Relaxed structures from a DFT study of an O vacancy holding one H in amorphous In-Ga-Zn oxide (In:Ga:Zn = 3:2:1)

They can include metastable forms and reference structures, such as a clean host or a free molecule. Learned potentials proposed many of the starting structures, and made any amorphous part.

A periodic cell (Ga24HIn36O101Zn12, charge +1), relaxed in r2SCAN:
174
Lattice="13.0718 0 0 0 13.0718 0 0 0 13.0718" pbc="T T T"
In 1.22 6.563 0.02
O 9 1.516 0.277
O 3.627 2.703 0.329
O 9.457 6.598 0.337
O 2.236 10.618 0.334
In 2.273 12.716 0.279
In 12.627 2.644 0.424
O 4.457 13.029 0.374
O 10.995 3.864 0.46
Ga 11.069 5.692 0.531
Ga 5.92 8.919 0.465
Zn 9.681 8.49 0.615
O 7.794 9.19 0.647
Zn 9.155 3.394 0.752
O 6.513 6.09 0.866
O 11.733 0.905 1.226
Ga 4.874 1.613 1.173
Ga 2.348 3.708 1.231
Ga 1.087 9.456 1.192
O 2.96 5.527 1.272
Ga 5.521 11.811 1.356
O 7.28 12.294 1.423
O 1.024 7.697 1.74
O 12.68 10.599 1.664
O 0.61 3.251 2.18
O 1.919 0.223 2.268
O 11.575 6.028 2.255
O 5.626 8.881 2.289
O 8.548 3.966 2.516
O 9.827 9.013 2.531
O 4.312 11.287 2.561
In 7.146 5.482 2.747
O 5.16 1.211 2.924
Ga 11.422 0.706 3.03
O 3.043 3.421 3.001
In 7.655 9.091 3.026
O 1.996 9.831 3.002
Zn 8.338 12.664 3.046
O 10.322 12.321 3.058
Ga 3.995 9.391 3.188
In 11.228 10.396 3.207
In 12.628 4.654 3.444
O 8.303 7.004 3.448
In 1.149 11.709 3.365
In 3.345 5.631 3.461
O 11.08 2.486 3.581
In 1.512 1.918 3.679
O 5.427 4.951 3.725
In 10.496 7.181 3.691
O 3.332 7.684 3.67
Ga 9.286 2.924 3.789
In 1.16 7.968 3.875
O 7.733 11.031 3.904
O 8.358 1.335 4
O 12.949 0.568 4.106
O 1.235 5.838 4.139
O 12.132 8.555 4.099
In 4.282 12.464 4.236
In 4.612 2.763 4.298
O 12.601 11.18 4.647
O 11.283 5.449 4.831
O 4.405 10.136 4.841
O 3.148 1.296 4.865
O 0.399 3.316 5.065
O 7.26 8.823 5.157
O 2.335 11.778 5.18
O 3.475 4.651 5.456
Zn 7.997 7.121 5.574
H 5.669 2.978 5.734
O 9.614 3.183 5.674
Ga 7.946 10.524 5.669
In 11.677 2.523 5.798
O 9.867 7.446 5.841
Zn 12.519 9.578 5.867
Zn 2.746 9.936 5.891
Ga 12.616 12.674 5.868
In 5.397 5.312 5.996
O 7.451 5.353 6.008
O 1.269 8.715 6.045
Zn 5.503 9.125 6.022
O 10.861 0.511 6.119
In 8.648 1.255 6.051
In 1.493 4.909 6.085
O 4.957 12.834 6.195
O 5.029 7.294 6.345
O 9.672 10.266 6.253
Ga 11.353 6.379 6.44
O 8.008 12.417 6.427
In 2.804 0.133 6.672
O 0.736 0.741 6.744
O 12.997 5.743 7.161
O 11.906 8.188 7.172
O 12.243 11.296 7.157
In 8.714 4.371 7.288
O 6.639 10.405 7.256
Ga 6.288 12.237 7.261
In 10.086 11.95 7.39
O 3.826 9.336 7.5
O 7.888 2.44 7.586
In 9.96 8.712 7.704
O 10.366 5.523 7.824
O 11.94 2.704 7.918
O 1.98 4.024 7.927
Ga 4.11 7.444 7.911
O 4.863 5.282 8.125
In 0.67 7.862 8.086
O 3.098 1.545 8.19
In 0.91 2.218 8.264
In 3.938 3.418 8.435
O 2.457 6.824 8.383
O 8.074 8.054 8.352
O 2.864 12.011 8.488
O 6.57 0.032 8.84
O 9.41 0.194 8.872
Ga 6.948 1.814 9.034
In 11.928 4.76 9.012
Ga 3.657 10.425 8.954
O 10.434 10.507 8.988
Ga 12.255 11.049 9.012
O 8.046 4.945 9.301
In 6.708 9.32 9.257
In 10.859 1.507 9.514
O 5.71 3.074 9.467
O 5.202 7.691 9.458
O 12.246 12.841 9.51
O 0.091 9.594 9.649
O 0.013 6.546 9.724
Zn 8.858 6.789 9.695
Ga 2.978 0.332 9.773
In 6.101 5.719 9.805
O 5.265 10.747 9.817
In 1.845 5.393 9.864
O 10.414 7.864 9.864
Zn 8.083 12.275 9.901
O 10.431 3.516 9.977
O 1.322 1.221 10.098
O 0.38 3.733 10.083
O 2.788 9.325 10.118
O 3.029 3.57 10.489
O 8.014 2.069 10.588
Ga 8.758 3.786 10.606
Zn 9.781 9.602 10.637
O 8.035 10.409 10.633
O 4.489 0.935 10.671
Zn 3.795 7.982 10.939
O 7.451 6.928 11.077
In 12.164 7.937 11.099
Ga 13.057 0.272 11.162
Ga 1.519 2.821 11.322
O 2.798 12.124 11.252
In 1.517 10.315 11.369
In 5.04 12.121 11.417
In 4.813 2.868 11.479
O 11.488 1.281 11.606
O 5.391 4.875 11.551
O 2.705 6.394 11.563
O 7.167 12.741 11.631
O 0.03 11.715 11.97
Ga 7.545 1.341 12.279
O 8.359 4.318 12.286
O 10.805 9.239 12.279
O 12.318 6.283 12.428
O 0.678 8.655 12.375
O 1.031 1.334 12.543
Ga 7.844 6.063 12.632
O 4.748 7.947 12.606
O 1.176 4.01 12.795
In 7.997 11.142 12.817
O 9.999 11.84 12.785
O 5.708 10.684 12.911
Ga 10.479 0.502 13.006
O 6.168 2.228 13.037
In 4.527 5.945 13.036
Zn 11.707 10.832 13.012

A periodic cell (Ga24HIn36O101Zn12, charge +1), relaxed in HSE06:
174
Lattice="13.0718 0 0 0 13.0718 0 0 0 13.0718" pbc="T T T"
In 1.233 6.626 0.021
O 8.997 1.517 0.246
O 3.629 2.703 0.336
O 9.471 6.579 0.325
O 2.194 10.659 0.336
In 2.285 12.74 0.288
O 4.457 13.036 0.39
In 12.641 2.631 0.451
O 11.019 3.861 0.461
Ga 11.091 5.687 0.531
Ga 5.923 8.939 0.472
Zn 9.666 8.477 0.615
O 7.792 9.208 0.641
Zn 9.177 3.386 0.751
O 6.528 6.03 0.869
O 11.711 0.913 1.221
Ga 4.883 1.625 1.171
Ga 2.352 3.715 1.229
Ga 1.071 9.488 1.204
O 2.97 5.528 1.266
Ga 5.523 11.818 1.362
O 7.282 12.277 1.435
O 12.651 10.593 1.642
O 1.033 7.729 1.738
O 0.607 3.26 2.196
O 1.903 0.223 2.274
O 11.576 6.029 2.257
O 5.64 8.9 2.294
O 8.539 3.94 2.523
O 9.829 9.002 2.54
O 4.339 11.301 2.591
In 7.151 5.461 2.756
O 5.153 1.24 2.924
Ga 11.427 0.691 3.029
O 3.034 3.434 3.005
In 7.662 9.079 3.041
O 1.995 9.85 3.002
O 10.339 12.303 3.062
Zn 8.351 12.638 3.063
Ga 4.004 9.395 3.198
In 11.242 10.387 3.193
In 12.649 4.683 3.446
O 8.304 6.989 3.441
In 1.173 11.72 3.396
In 3.349 5.638 3.462
O 11.059 2.451 3.592
O 3.327 7.687 3.637
In 1.504 1.926 3.682
O 5.428 4.969 3.733
In 10.506 7.186 3.692
Ga 9.274 2.894 3.793
In 1.172 7.979 3.872
O 7.761 11.001 3.919
O 8.349 1.315 4.024
O 12.952 0.575 4.108
O 1.242 5.852 4.138
O 12.14 8.562 4.087
In 4.278 12.484 4.242
In 4.597 2.773 4.294
O 12.613 11.189 4.634
O 11.299 5.468 4.817
O 3.139 1.302 4.858
O 4.398 10.119 4.851
O 0.382 3.323 5.059
O 7.259 8.808 5.163
O 2.36 11.788 5.191
O 3.463 4.681 5.449
Zn 8.015 7.106 5.563
H 5.637 2.998 5.73
O 9.611 3.174 5.675
Ga 7.946 10.506 5.686
In 11.667 2.521 5.786
O 9.875 7.444 5.84
Zn 12.53 9.575 5.859
Zn 2.752 9.934 5.911
Ga 12.619 12.677 5.87
In 5.38 5.321 6.009
O 7.428 5.36 6.038
O 1.272 8.709 6.034
Zn 5.5 9.104 6.021
O 10.867 0.51 6.131
In 8.658 1.244 6.065
In 1.487 4.899 6.077
O 4.963 12.846 6.18
O 9.657 10.257 6.293
Ga 11.356 6.373 6.435
O 4.99 7.289 6.366
O 8.016 12.414 6.428
In 2.819 0.145 6.678
O 0.755 0.728 6.742
O 13.008 5.748 7.149
O 12.241 11.293 7.143
O 11.906 8.177 7.164
O 6.626 10.414 7.247
Ga 6.296 12.248 7.244
In 8.702 4.365 7.282
In 10.101 11.94 7.397
O 3.812 9.341 7.531
O 7.868 2.443 7.564
In 9.977 8.707 7.716
O 10.379 5.479 7.794
O 11.962 2.69 7.901
O 1.971 4.017 7.915
Ga 4.097 7.456 7.939
O 4.86 5.276 8.138
In 0.655 7.846 8.085
O 3.099 1.555 8.192
In 0.919 2.209 8.25
O 2.449 6.845 8.439
O 8.087 8.092 8.377
In 3.916 3.433 8.456
O 2.887 12.027 8.494
O 6.573 0.047 8.817
O 9.426 0.185 8.864
Ga 6.93 1.828 9.016
In 11.932 4.738 8.987
Ga 3.664 10.44 8.974
O 10.466 10.503 8.99
Ga 12.281 11.044 9.002
In 6.706 9.345 9.249
O 8.045 4.944 9.295
In 10.876 1.49 9.491
O 5.686 3.067 9.468
O 5.217 7.694 9.464
O 12.27 12.848 9.467
O 0.124 9.578 9.605
O 13.059 6.533 9.717
Zn 8.837 6.809 9.711
Ga 2.976 0.341 9.779
In 6.098 5.71 9.81
O 5.278 10.768 9.82
O 10.429 3.49 9.939
In 1.821 5.402 9.887
O 10.417 7.857 9.861
Zn 8.069 12.295 9.899
O 1.318 1.233 10.094
O 0.379 3.748 10.077
O 2.834 9.366 10.181
O 3.011 3.576 10.495
O 7.996 2.072 10.566
Ga 8.767 3.774 10.583
Zn 9.783 9.608 10.625
O 8.037 10.421 10.627
O 4.481 0.937 10.684
Zn 3.812 7.976 10.954
Ga 13.05 0.259 11.143
O 7.444 6.89 11.093
In 12.159 7.926 11.095
Ga 1.498 2.814 11.313
O 2.793 12.143 11.266
In 1.513 10.324 11.376
In 5.031 12.128 11.424
In 4.794 2.871 11.479
O 5.356 4.877 11.542
O 11.474 1.248 11.577
O 2.689 6.403 11.575
O 7.156 12.747 11.638
O 13.047 11.67 11.875
Ga 7.539 1.356 12.257
O 8.385 4.298 12.269
O 10.791 9.217 12.269
O 12.346 6.297 12.447
O 0.663 8.671 12.365
O 1.007 1.299 12.535
Ga 7.858 6.027 12.638
O 4.768 7.934 12.63
O 1.17 3.96 12.802
In 7.991 11.155 12.817
O 9.985 11.84 12.792
O 5.695 10.696 12.916
Ga 10.474 0.501 12.988
O 6.158 2.229 13.018
Zn 11.691 10.816 12.984
In 4.546 5.942 13.05

A periodic cell (Ga24HIn36O101Zn12, net moment 1 μB), relaxed in r2SCAN:
174
Lattice="13.0718 0 0 0 13.0718 0 0 0 13.0718" pbc="T T T"
O 9.015 1.506 0.264
O 3.629 2.682 0.332
O 2.267 10.586 0.311
In 2.28 12.69 0.252
In 12.65 2.627 0.432
O 9.47 6.594 0.364
O 4.479 12.997 0.353
O 11.02 3.849 0.465
Ga 5.942 8.905 0.465
Ga 11.077 5.678 0.55
Zn 9.707 8.49 0.609
O 7.814 9.173 0.648
Zn 9.177 3.376 0.747
O 6.535 6.061 0.91
O 11.742 0.898 1.239
Ga 4.877 1.581 1.151
Ga 2.357 3.685 1.244
Ga 1.12 9.419 1.163
O 2.986 5.499 1.292
Ga 5.549 11.79 1.336
O 7.309 12.273 1.371
O 1.053 7.662 1.717
O 12.711 10.553 1.65
O 2.023 0.207 2.249
O 0.632 3.228 2.192
O 11.574 5.992 2.281
O 5.645 8.838 2.288
O 8.625 3.976 2.513
O 9.845 8.989 2.54
O 4.359 11.248 2.552
In 7.171 5.422 2.788
O 5.184 1.152 2.901
O 3.068 3.394 3.014
In 7.669 9.059 3.028
O 2.033 9.798 2.986
O 10.382 12.268 3.038
Zn 8.413 12.598 2.964
Ga 11.476 0.662 3.055
Ga 4.02 9.36 3.185
In 11.285 10.349 3.217
In 1.211 11.697 3.33
In 12.592 4.593 3.476
In 3.34 5.598 3.471
O 8.291 6.979 3.479
O 11.13 2.456 3.594
In 1.547 1.912 3.706
In 10.489 7.154 3.703
O 3.354 7.649 3.663
O 8.369 1.303 3.784
Ga 9.336 2.877 3.765
O 5.477 4.793 3.795
In 1.172 7.937 3.857
O 7.695 11.032 3.852
O 13.057 0.498 4.035
O 1.197 5.807 4.117
O 12.146 8.512 4.11
In 4.321 12.447 4.214
In 4.693 2.735 4.28
O 12.693 11.134 4.619
O 4.435 10.109 4.838
O 3.216 1.32 4.883
O 11.245 5.425 4.862
O 0.346 3.273 5.101
O 7.289 8.845 5.163
O 2.402 11.776 5.162
O 3.44 4.765 5.435
O 9.478 3.08 5.644
Zn 7.978 7.124 5.618
Ga 7.931 10.582 5.624
In 7.678 1.488 5.726
In 11.562 2.472 5.836
O 9.858 7.47 5.85
Zn 12.575 9.57 5.875
Zn 2.775 9.912 5.887
Ga 12.732 12.625 5.865
O 11.074 0.435 6.027
O 7.434 5.352 6.046
O 1.304 8.685 6.034
Zn 5.531 9.118 6.043
In 1.456 4.89 6.071
In 5.375 5.279 6.09
O 9.664 10.378 6.196
O 5.033 12.861 6.174
O 7.959 12.552 6.337
O 5.089 7.286 6.372
H 5.093 3.182 6.519
Ga 11.336 6.385 6.458
In 2.878 0.12 6.679
O 0.837 0.703 6.744
O 12.315 11.24 7.127
O 12.995 5.753 7.169
O 11.903 8.189 7.176
In 10.023 12.148 7.242
In 8.72 4.323 7.275
O 6.694 10.423 7.257
Ga 6.319 12.23 7.296
O 3.873 9.321 7.498
O 7.749 2.467 7.57
In 9.956 8.813 7.641
O 10.369 5.479 7.817
O 11.96 2.681 7.931
O 2.039 4.007 7.891
Ga 4.156 7.408 7.946
In 0.666 7.844 8.091
O 3.118 1.52 8.215
In 0.952 2.209 8.241
In 4.056 3.376 8.243
O 4.811 5.393 8.237
O 8.105 8.076 8.334
O 2.466 6.857 8.396
O 2.92 11.995 8.484
O 6.583 0.027 8.87
O 9.425 0.223 8.885
O 10.375 10.57 8.912
In 11.949 4.755 9.02
Ga 3.684 10.401 8.955
Ga 12.204 11.054 8.959
Ga 6.928 1.818 9.073
O 8.059 4.951 9.3
In 6.737 9.316 9.27
In 10.885 1.51 9.522
O 5.709 3.104 9.501
O 5.234 7.731 9.502
O 12.245 12.824 9.523
O 0.044 6.525 9.737
Zn 8.886 6.796 9.659
O 0.048 9.62 9.67
Ga 2.993 0.328 9.771
In 1.919 5.357 9.815
O 10.439 7.877 9.841
O 5.291 10.743 9.81
In 6.117 5.726 9.855
Zn 8.139 12.273 9.898
O 10.446 3.52 9.988
O 1.326 1.208 10.091
O 0.408 3.727 10.059
O 2.79 9.319 10.115
O 3.037 3.553 10.472
O 8.023 2.079 10.594
Ga 8.769 3.797 10.607
Zn 9.826 9.617 10.588
O 8.065 10.402 10.637
O 4.51 0.926 10.672
Zn 3.791 7.978 10.957
O 7.498 6.922 11.092
In 12.174 7.928 11.09
Ga 0.002 0.271 11.155
O 2.809 12.113 11.238
Ga 1.535 2.827 11.313
In 1.502 10.313 11.346
In 5.065 12.115 11.403
In 4.799 2.876 11.463
O 11.511 1.283 11.616
O 5.431 4.868 11.601
O 2.731 6.37 11.561
O 7.193 12.733 11.617
O 0.078 11.749 12.033
Ga 7.552 1.332 12.277
O 8.386 4.319 12.295
O 10.815 9.247 12.264
O 12.305 6.284 12.437
O 0.697 8.634 12.357
O 1.054 1.35 12.538
O 4.769 7.928 12.614
Ga 7.859 6.056 12.659
O 1.187 4.023 12.805
In 8.023 11.116 12.786
O 10.024 11.835 12.779
O 5.728 10.659 12.891
Ga 10.5 0.497 13.01
O 6.168 2.214 13.026
Zn 11.728 10.828 13.015
In 4.545 5.935 13.065
In 1.225 6.516 13.065

A periodic cell (Ga24HIn36O101Zn12, net moment 1 μB), relaxed in HSE06:
174
Lattice="13.0718 0 0 0 13.0718 0 0 0 13.0718" pbc="T T T"
In 4.565 5.934 0.013
O 9.011 1.509 0.232
O 3.624 2.681 0.333
O 2.238 10.612 0.311
In 2.278 12.703 0.252
O 9.484 6.58 0.355
O 4.471 12.995 0.361
In 12.663 2.622 0.458
O 11.042 3.849 0.458
Ga 11.097 5.676 0.546
Ga 5.946 8.924 0.47
Zn 9.695 8.481 0.604
O 7.813 9.193 0.643
Zn 9.198 3.371 0.744
O 6.551 6.008 0.92
Ga 4.877 1.585 1.137
O 11.721 0.909 1.231
Ga 2.361 3.694 1.242
Ga 1.107 9.441 1.169
O 3.004 5.497 1.293
Ga 5.548 11.795 1.341
O 7.308 12.256 1.382
O 12.689 10.542 1.631
O 1.063 7.684 1.712
O 2.003 0.2 2.246
O 0.629 3.235 2.208
O 11.577 5.989 2.278
O 5.658 8.854 2.291
O 8.62 3.95 2.519
O 9.849 8.978 2.547
O 4.388 11.261 2.585
In 7.179 5.398 2.8
O 5.175 1.171 2.888
Ga 11.487 0.648 3.049
O 3.057 3.402 3.015
In 7.677 9.049 3.037
O 2.036 9.809 2.984
O 10.399 12.255 3.04
Zn 8.423 12.578 2.979
Ga 4.027 9.362 3.194
In 11.299 10.343 3.201
In 1.235 11.701 3.353
In 12.609 4.617 3.478
In 3.343 5.602 3.476
O 8.294 6.964 3.47
O 11.116 2.422 3.607
O 3.351 7.647 3.632
In 1.543 1.916 3.706
In 10.502 7.161 3.698
O 8.356 1.292 3.803
Ga 9.331 2.854 3.772
O 5.48 4.786 3.799
In 1.184 7.942 3.85
O 7.727 11.002 3.864
O 13.062 0.505 4.036
O 1.205 5.816 4.117
O 12.156 8.52 4.096
In 4.316 12.473 4.218
In 4.688 2.744 4.253
O 12.703 11.142 4.603
O 11.261 5.454 4.843
O 4.427 10.085 4.848
O 3.218 1.332 4.874
O 0.33 3.278 5.094
O 7.282 8.829 5.164
O 2.423 11.786 5.168
O 3.433 4.781 5.431
O 9.485 3.08 5.646
Zn 7.995 7.109 5.598
Ga 7.924 10.56 5.638
In 7.67 1.487 5.731
In 11.559 2.454 5.83
O 9.864 7.47 5.853
Zn 12.589 9.566 5.867
Zn 2.782 9.906 5.905
Ga 12.741 12.618 5.869
O 1.308 8.673 6.021
Zn 5.524 9.089 6.042
O 11.088 0.424 6.052
In 1.453 4.873 6.06
In 5.36 5.271 6.118
O 7.414 5.357 6.068
O 9.644 10.375 6.232
O 5.025 12.859 6.166
O 7.956 12.559 6.335
O 5.056 7.269 6.394
Ga 11.338 6.381 6.451
H 5.085 3.228 6.562
In 2.888 0.131 6.681
O 0.853 0.697 6.738
O 12.335 11.225 7.113
O 13.009 5.76 7.152
O 11.903 8.179 7.171
O 6.682 10.43 7.246
In 10.02 12.142 7.244
In 8.71 4.325 7.268
Ga 6.318 12.236 7.282
O 3.864 9.319 7.526
O 7.733 2.48 7.558
In 9.969 8.81 7.652
O 10.388 5.433 7.785
O 11.981 2.664 7.918
O 2.027 4.003 7.883
Ga 4.151 7.409 7.977
In 0.652 7.809 8.076
O 3.117 1.528 8.214
In 0.962 2.201 8.233
In 4.035 3.394 8.258
O 4.802 5.404 8.272
O 8.117 8.119 8.364
O 2.459 6.879 8.453
O 2.941 12.008 8.487
O 6.585 0.044 8.845
O 9.44 0.21 8.882
O 10.402 10.566 8.906
Ga 12.226 11.044 8.944
In 11.95 4.733 8.999
Ga 3.691 10.413 8.97
Ga 6.906 1.834 9.058
O 8.059 4.957 9.297
In 6.733 9.343 9.268
In 10.899 1.493 9.499
O 5.683 3.101 9.502
O 5.252 7.743 9.514
O 12.266 12.822 9.491
O 0.019 6.511 9.726
Zn 8.864 6.822 9.685
O 0.069 9.608 9.652
Ga 2.991 0.337 9.773
In 1.898 5.365 9.838
O 10.442 7.873 9.841
O 5.303 10.769 9.81
In 6.116 5.727 9.873
Zn 8.12 12.294 9.898
O 10.443 3.494 9.952
O 1.323 1.219 10.088
O 0.405 3.74 10.057
O 2.834 9.362 10.174
O 3.017 3.561 10.478
O 8.004 2.086 10.573
Ga 8.777 3.789 10.586
Zn 9.828 9.626 10.577
O 8.066 10.417 10.635
O 4.502 0.927 10.68
Zn 3.804 7.975 10.974
Ga 13.068 0.264 11.138
O 7.49 6.893 11.115
In 12.173 7.925 11.081
O 2.8 12.131 11.248
Ga 1.515 2.827 11.311
In 1.495 10.32 11.351
In 5.052 12.122 11.411
In 4.777 2.881 11.458
O 11.495 1.253 11.584
O 5.399 4.871 11.6
O 2.715 6.38 11.573
O 7.179 12.741 11.623
O 0.051 11.73 11.984
Ga 7.544 1.348 12.256
O 8.409 4.304 12.278
O 0.685 8.647 12.35
O 10.806 9.234 12.254
O 12.327 6.301 12.447
O 1.031 1.335 12.53
O 4.79 7.915 12.636
Ga 7.873 6.025 12.671
O 1.181 3.994 12.815
In 8.016 11.132 12.786
O 10.01 11.838 12.785
O 5.717 10.669 12.895
Ga 10.494 0.498 12.99
O 6.153 2.213 13.003
Zn 11.716 10.819 12.992
In 1.232 6.563 13.064

A periodic cell (Ga24HIn36O101Zn12, charge -1), relaxed in r2SCAN:
174
Lattice="13.0718 0 0 0 13.0718 0 0 0 13.0718" pbc="T T T"
In 4.572 5.932 0.021
In 2.228 12.649 0.228
O 9.01 1.517 0.255
O 3.608 2.68 0.296
O 2.27 10.545 0.285
O 4.434 12.952 0.298
O 9.478 6.593 0.374
In 12.669 2.638 0.467
O 11.02 3.834 0.478
Ga 5.945 8.929 0.472
Ga 11.076 5.664 0.552
Zn 9.706 8.494 0.587
O 7.821 9.181 0.642
Zn 9.177 3.369 0.816
O 6.566 6.032 0.924
Ga 4.832 1.54 1.07
Ga 1.116 9.394 1.146
O 11.75 0.902 1.238
Ga 2.389 3.682 1.276
O 3.027 5.481 1.323
Ga 5.549 11.843 1.357
O 7.32 12.294 1.372
O 12.711 10.539 1.635
O 1.054 7.634 1.692
O 1.992 0.172 2.222
O 0.678 3.22 2.218
O 11.576 5.966 2.279
O 5.659 8.797 2.291
O 9.847 8.984 2.525
O 4.358 11.195 2.528
O 8.623 3.925 2.592
O 5.175 0.97 2.76
In 7.19 5.41 2.822
O 3.154 3.333 3.029
In 7.677 9.045 3.025
O 2.02 9.777 2.971
O 10.39 12.27 3.01
Zn 8.42 12.626 2.977
Ga 11.49 0.662 3.06
Ga 4.021 9.329 3.168
In 11.275 10.348 3.201
In 1.184 11.674 3.316
In 12.588 4.577 3.496
In 3.391 5.565 3.503
O 8.308 6.979 3.493
O 11.155 2.448 3.599
O 3.36 7.632 3.641
In 1.582 1.896 3.725
In 10.503 7.162 3.7
O 5.481 4.821 3.808
In 1.183 7.898 3.829
O 7.684 11.032 3.816
O 8.446 1.264 3.906
Ga 9.355 2.851 3.888
O 13.067 0.497 4.051
O 1.208 5.779 4.088
O 12.16 8.517 4.081
In 4.856 2.581 4.184
In 4.27 12.361 4.215
O 12.662 11.13 4.598
O 3.254 1.247 4.842
O 4.419 10.088 4.831
O 11.306 5.527 4.865
O 0.375 3.278 5.114
O 7.284 8.859 5.161
O 2.352 11.737 5.178
O 3.414 4.881 5.493
In 7.141 1.478 5.55
Zn 7.965 7.132 5.65
Ga 7.887 10.614 5.598
O 9.683 3.229 5.684
Zn 12.628 9.546 5.846
In 11.633 2.422 5.859
O 9.844 7.516 5.857
Zn 2.756 9.88 5.893
Ga 12.769 12.57 5.901
O 1.322 8.608 6.005
Zn 5.518 9.099 6.047
O 11.124 0.388 6.097
In 1.444 4.932 6.084
In 5.376 5.235 6.128
O 7.441 5.351 6.061
O 9.636 10.472 6.174
O 4.988 12.789 6.192
O 7.825 12.585 6.282
O 5.156 7.266 6.426
Ga 11.31 6.414 6.489
In 2.862 0.12 6.673
O 0.835 0.745 6.724
H 5.089 3.339 6.717
O 12.605 11.145 7.128
O 12.972 5.754 7.197
O 11.898 8.209 7.176
In 9.826 12.28 7.197
In 8.729 4.27 7.256
O 6.69 10.405 7.276
Ga 6.269 12.197 7.343
O 7.71 2.417 7.43
O 3.869 9.311 7.495
In 9.948 8.883 7.595
O 2.028 4.034 7.91
O 10.337 5.525 7.862
O 11.981 2.683 7.962
Ga 4.173 7.388 7.974
In 0.652 7.853 8.099
O 3.109 1.527 8.213
In 0.969 2.227 8.251
In 4.048 3.401 8.273
O 4.768 5.45 8.335
O 8.124 8.097 8.318
O 2.456 6.891 8.41
O 2.921 11.995 8.475
O 10.368 10.636 8.841
O 6.57 0.043 8.878
O 9.379 0.279 8.91
Ga 3.678 10.397 8.949
Ga 12.205 11.072 8.905
Ga 6.968 1.842 9
In 11.95 4.766 9.025
O 8.056 4.921 9.286
In 6.747 9.319 9.273
In 10.895 1.52 9.524
O 5.729 3.095 9.497
O 5.25 7.772 9.533
O 12.235 12.827 9.521
Zn 8.935 6.766 9.571
O 0.043 6.541 9.747
O 0.011 9.643 9.704
Ga 2.979 0.328 9.765
In 1.927 5.376 9.813
O 10.442 7.915 9.826
O 5.291 10.762 9.795
In 6.139 5.754 9.878
Zn 8.11 12.293 9.914
O 10.452 3.53 9.994
O 1.319 1.22 10.095
O 0.412 3.758 10.093
O 2.79 9.319 10.117
O 3.039 3.566 10.479
Zn 9.838 9.649 10.544
O 8.027 2.09 10.568
Ga 8.775 3.804 10.619
O 8.074 10.42 10.629
O 4.48 0.925 10.678
Zn 3.792 7.988 10.976
Ga 13.069 0.287 11.149
O 7.563 6.899 11.075
In 12.156 7.935 11.092
O 2.776 12.101 11.214
Ga 1.539 2.852 11.334
In 1.472 10.305 11.328
In 4.814 2.883 11.433
In 5.046 12.112 11.4
O 11.503 1.286 11.609
O 5.45 4.874 11.616
O 2.742 6.373 11.571
O 7.182 12.742 11.623
O 0.105 11.793 12.079
O 10.804 9.273 12.249
Ga 7.558 1.35 12.251
O 8.408 4.3 12.321
O 0.682 8.622 12.349
O 12.286 6.277 12.425
O 1.046 1.383 12.537
O 4.804 7.92 12.613
Ga 7.876 6.042 12.66
O 1.197 4.056 12.839
In 8.022 11.132 12.796
O 10.024 11.853 12.769
O 5.742 10.677 12.906
Ga 10.501 0.514 13.012
O 6.153 2.201 12.998
Zn 11.725 10.844 13.01
In 1.215 6.477 13.052
